Relaxed crystal structures

RaPtP (P21/c), relaxed in r2SCAN:
{"group": "P2_1/c", "cell": {"a": 6.571, "b": 7.768, "c": 7.871, "beta": 127.81}, "sites": [["Ra", "4e", 0.3636, 0.5311, 0.1869], ["Pt", "4e", 0.0027, 0.1236, 0.8793], ["P", "4e", 0.0926, 0.1735, 0.2197]]}

BaPtP (P21/c), relaxed in r2SCAN:
{"group": "P2_1/c", "cell": {"a": 6.406, "b": 7.691, "c": 7.82, "beta": 128.3}, "sites": [["Ba", "4e", 0.3619, 0.5274, 0.1841], ["Pt", "4e", 0.003, 0.1251, 0.8789], ["P", "4e", 0.0984, 0.1729, 0.2221]]}
